Relaxed structures from a DFT study of PhSH adsorbed on bare Cu(111)

They can include metastable forms and reference structures, such as a clean host or a free molecule. Learned potentials proposed many of the starting structures, and made any amorphous part.

A slab (C6Cu64H6S), relaxed in r2SCAN+rVV10 with the first 32 atoms held:
77
Lattice="10.07 0 0 -5.035 8.7209 0 0 0 27" pbc="T T F"
Cu 0 1.454 5
Cu 2.518 1.454 5
Cu 5.035 1.454 5
Cu 7.553 1.454 5
Cu -1.259 3.634 5
Cu 1.259 3.634 5
Cu 3.776 3.634 5
Cu 6.294 3.634 5
Cu -2.518 5.814 5
Cu 0 5.814 5
Cu 2.518 5.814 5
Cu 5.035 5.814 5
Cu -3.776 7.994 5
Cu -1.259 7.994 5
Cu 1.259 7.994 5
Cu 3.776 7.994 5
Cu 1.259 0.727 7.056
Cu 3.776 0.727 7.056
Cu 6.294 0.727 7.056
Cu 8.811 0.727 7.056
Cu 0 2.907 7.056
Cu 2.518 2.907 7.056
Cu 5.035 2.907 7.056
Cu 7.553 2.907 7.056
Cu -1.259 5.087 7.056
Cu 1.259 5.087 7.056
Cu 3.776 5.087 7.056
Cu 6.294 5.087 7.056
Cu -2.518 7.267 7.056
Cu 0 7.267 7.056
Cu 2.518 7.267 7.056
Cu 5.035 7.267 7.056
Cu 2.478 0.022 9.09
Cu 5.01 0.012 9.127
Cu 7.5 0.015 9.122
Cu 10.033 0.022 9.088
Cu 1.22 2.202 9.089
Cu 3.736 2.2 9.091
Cu 6.254 2.204 9.108
Cu 8.775 2.201 9.091
Cu -0.036 4.379 9.089
Cu 2.476 4.38 9.086
Cu 4.995 4.383 9.096
Cu 7.514 4.382 9.098
Cu -1.294 6.561 9.093
Cu 1.22 6.573 9.116
Cu 3.736 6.561 9.088
Cu 6.255 6.564 9.095
Cu -0.042 1.479 11.122
Cu 2.458 1.48 11.121
Cu 4.967 1.497 11.116
Cu 7.52 1.499 11.111
Cu -1.303 3.665 11.123
Cu 1.21 3.656 11.13
Cu 3.721 3.664 11.121
Cu 6.242 3.686 11.128
Cu -2.569 5.85 11.126
Cu -0.062 5.818 11.113
Cu 2.483 5.816 11.112
Cu 4.986 5.849 11.127
Cu -3.828 8.024 11.137
Cu -1.333 8.018 11.113
Cu 3.75 8.016 11.107
Cu 1.212 7.994 11.239
S 1.216 7.951 13.613
H 2.52 7.718 13.862
C 6.275 0.971 13.957
H 4.12 1.053 13.985
H 8.424 1.187 13.961
C 5.042 1.621 14.033
C 7.467 1.694 14.026
C 5.009 3.007 14.162
C 7.416 3.078 14.167
H 4.051 3.512 14.202
H -1.728 3.641 14.21
C 6.192 3.738 14.22
H 6.163 4.818 14.302

A slab (C6Cu64H6S), relaxed in r2SCAN+rVV10 with the first 32 atoms held:
77
Lattice="10.07 0 0 -5.035 8.7209 0 0 0 27" pbc="T T F"
Cu 0 1.454 5
Cu 2.518 1.454 5
Cu 5.035 1.454 5
Cu 7.553 1.454 5
Cu -1.259 3.634 5
Cu 1.259 3.634 5
Cu 3.776 3.634 5
Cu 6.294 3.634 5
Cu -2.518 5.814 5
Cu 0 5.814 5
Cu 2.518 5.814 5
Cu 5.035 5.814 5
Cu -3.776 7.994 5
Cu -1.259 7.994 5
Cu 1.259 7.994 5
Cu 3.776 7.994 5
Cu 1.259 0.727 7.056
Cu 3.776 0.727 7.056
Cu 6.294 0.727 7.056
Cu 8.811 0.727 7.056
Cu 0 2.907 7.056
Cu 2.518 2.907 7.056
Cu 5.035 2.907 7.056
Cu 7.553 2.907 7.056
Cu -1.259 5.087 7.056
Cu 1.259 5.087 7.056
Cu 3.776 5.087 7.056
Cu 6.294 5.087 7.056
Cu -2.518 7.267 7.056
Cu 0 7.267 7.056
Cu 2.518 7.267 7.056
Cu 5.035 7.267 7.056
Cu 2.478 0.02 9.091
Cu 4.997 0.023 9.108
Cu 7.517 0.021 9.091
Cu 10.033 0.022 9.089
Cu 1.218 2.2 9.086
Cu 3.737 2.202 9.096
Cu 6.256 2.202 9.098
Cu 8.776 2.199 9.09
Cu -0.039 4.393 9.116
Cu 2.477 4.38 9.087
Cu 4.997 4.384 9.095
Cu 7.517 4.382 9.094
Cu -1.283 6.554 9.127
Cu 1.207 6.555 9.122
Cu 3.74 6.562 9.088
Cu 6.254 6.563 9.09
Cu -0.048 1.476 11.13
Cu 2.462 1.485 11.121
Cu 4.983 1.506 11.128
Cu 7.508 1.484 11.124
Cu -1.32 3.638 11.114
Cu 1.224 3.637 11.112
Cu 3.728 3.669 11.127
Cu 6.243 3.67 11.126
Cu -2.59 5.84 11.114
Cu 2.493 5.834 11.106
Cu 4.985 5.844 11.137
Cu -3.833 8.021 11.123
Cu -1.324 8.041 11.116
Cu 1.23 8.038 11.111
Cu 3.738 8.019 11.12
Cu -0.048 5.815 11.24
S -0.058 5.781 13.613
H 1.23 5.475 13.87
H 2.221 7.617 13.945
C 0.064 7.518 13.958
H -2.083 7.72 14.002
C -1.131 8.236 14.044
C 1.294 8.175 14.019
C 6.357 0.838 14.164
C 3.949 0.9 14.174
H 7.312 1.349 14.202
H 3.02 1.458 14.22
C 5.171 1.565 14.226
H 5.202 2.645 14.311

A slab (C6Cu64H6S), relaxed in rev-vdW-DF2 with the first 32 atoms held:
77
Lattice="10.204 0 0 -5.102 8.8369 0 0 0 27.3591" pbc="T T F"
Cu 0 1.473 5.066
Cu 2.551 1.473 5.066
Cu 5.102 1.473 5.066
Cu 7.653 1.473 5.066
Cu -1.276 3.682 5.066
Cu 1.276 3.682 5.066
Cu 3.826 3.682 5.066
Cu 6.378 3.682 5.066
Cu -2.551 5.891 5.066
Cu 0 5.891 5.066
Cu 2.551 5.891 5.066
Cu 5.102 5.891 5.066
Cu -3.826 8.1 5.066
Cu -1.276 8.1 5.066
Cu 1.276 8.1 5.066
Cu 3.826 8.1 5.066
Cu 1.276 0.737 7.15
Cu 3.826 0.737 7.15
Cu 6.378 0.737 7.15
Cu 8.928 0.737 7.15
Cu 0 2.946 7.15
Cu 2.551 2.946 7.15
Cu 5.102 2.946 7.15
Cu 7.653 2.946 7.15
Cu -1.276 5.155 7.15
Cu 1.276 5.155 7.15
Cu 3.826 5.155 7.15
Cu 6.378 5.155 7.15
Cu -2.551 7.364 7.15
Cu 0 7.364 7.15
Cu 2.552 7.364 7.15
Cu 5.102 7.364 7.15
Cu 2.513 0.019 9.208
Cu 5.066 0.021 9.219
Cu 7.621 0.02 9.208
Cu 10.169 0.021 9.21
Cu 1.238 2.227 9.206
Cu 3.789 2.231 9.213
Cu 6.343 2.231 9.215
Cu 8.897 2.227 9.209
Cu 2.515 4.437 9.208
Cu 5.067 4.441 9.215
Cu 7.62 4.438 9.213
Cu -0.036 4.452 9.237
Cu -1.296 6.638 9.245
Cu 1.226 6.641 9.24
Cu 3.793 6.648 9.207
Cu 6.341 6.649 9.209
Cu -0.042 1.493 11.28
Cu 2.504 1.5 11.271
Cu 5.057 1.517 11.269
Cu 7.613 1.501 11.272
Cu -1.33 3.685 11.262
Cu 1.247 3.683 11.26
Cu 3.784 3.711 11.279
Cu 6.331 3.711 11.278
Cu -2.617 5.913 11.261
Cu 2.531 5.912 11.255
Cu 5.057 5.918 11.286
Cu -3.878 8.125 11.271
Cu -1.335 8.144 11.257
Cu 1.246 8.146 11.253
Cu 3.788 8.124 11.273
Cu -0.04 5.896 11.392
S -0.027 5.857 13.803
H 1.294 5.634 14.031
C -0.018 7.596 14.203
H -2.185 7.652 14.233
H 2.139 7.838 14.207
C -1.262 8.232 14.308
C 1.169 8.332 14.3
C 3.791 0.777 14.501
C 6.205 0.876 14.504
H 2.82 1.273 14.563
C 4.969 1.52 14.592
H 7.131 1.451 14.568
H 4.926 2.603 14.723

A slab (C6Cu64H6S), relaxed in vdW-DF2 with the first 32 atoms held:
77
Lattice="10.6168 0 0 -5.3084 9.1944 0 0 0 28.4661" pbc="T T F"
Cu 0 1.533 5.271
Cu 2.655 1.533 5.271
Cu 5.308 1.533 5.271
Cu 7.963 1.533 5.271
Cu -1.327 3.831 5.271
Cu 1.327 3.831 5.271
Cu 3.981 3.831 5.271
Cu 6.636 3.831 5.271
Cu -2.655 6.13 5.271
Cu 0 6.13 5.271
Cu 2.655 6.13 5.271
Cu 5.308 6.13 5.271
Cu -3.981 8.428 5.271
Cu -1.327 8.428 5.271
Cu 1.327 8.428 5.271
Cu 3.981 8.428 5.271
Cu 1.327 0.766 7.439
Cu 3.981 0.766 7.439
Cu 6.636 0.766 7.439
Cu 9.289 0.766 7.439
Cu 0 3.065 7.439
Cu 2.655 3.065 7.439
Cu 5.308 3.065 7.439
Cu 7.963 3.065 7.439
Cu -1.327 5.363 7.439
Cu 1.327 5.363 7.439
Cu 3.981 5.363 7.439
Cu 6.636 5.363 7.439
Cu -2.655 7.662 7.439
Cu 0 7.662 7.439
Cu 2.655 7.662 7.439
Cu 5.308 7.662 7.439
Cu 2.626 0.014 9.578
Cu 5.284 0.015 9.582
Cu 7.944 0.014 9.578
Cu 10.593 0.014 9.585
Cu 1.3 2.311 9.578
Cu 3.954 2.314 9.585
Cu 6.612 2.314 9.586
Cu 9.269 2.311 9.581
Cu -0.025 4.623 9.612
Cu 2.63 4.609 9.58
Cu 5.284 4.613 9.588
Cu 7.939 4.61 9.585
Cu -1.339 6.9 9.612
Cu 1.289 6.9 9.61
Cu 3.959 6.91 9.579
Cu 6.61 6.911 9.581
Cu -0.023 1.542 11.748
Cu 2.626 1.548 11.739
Cu 7.941 1.548 11.736
Cu 5.281 1.56 11.73
Cu -1.362 3.827 11.728
Cu 1.316 3.825 11.726
Cu 3.958 3.847 11.747
Cu 6.607 3.847 11.745
Cu -2.698 6.142 11.725
Cu 2.65 6.139 11.719
Cu -4.01 8.443 11.742
Cu 3.962 8.441 11.74
Cu -1.364 8.46 11.71
Cu 1.315 8.459 11.705
Cu -0.023 6.129 11.849
Cu 5.283 6.145 11.75
S -0.002 6.107 14.662
H 1.315 5.836 14.789
C 0.094 7.866 15.038
H 2.254 8.019 15.034
H -2.063 8.04 15.074
C 1.316 8.551 15.135
C -1.118 8.566 15.153
C 6.626 0.739 15.351
C 4.206 0.755 15.36
H 3.268 1.291 15.432
H 7.571 1.264 15.415
C 5.421 1.444 15.456
H 5.43 2.516 15.603
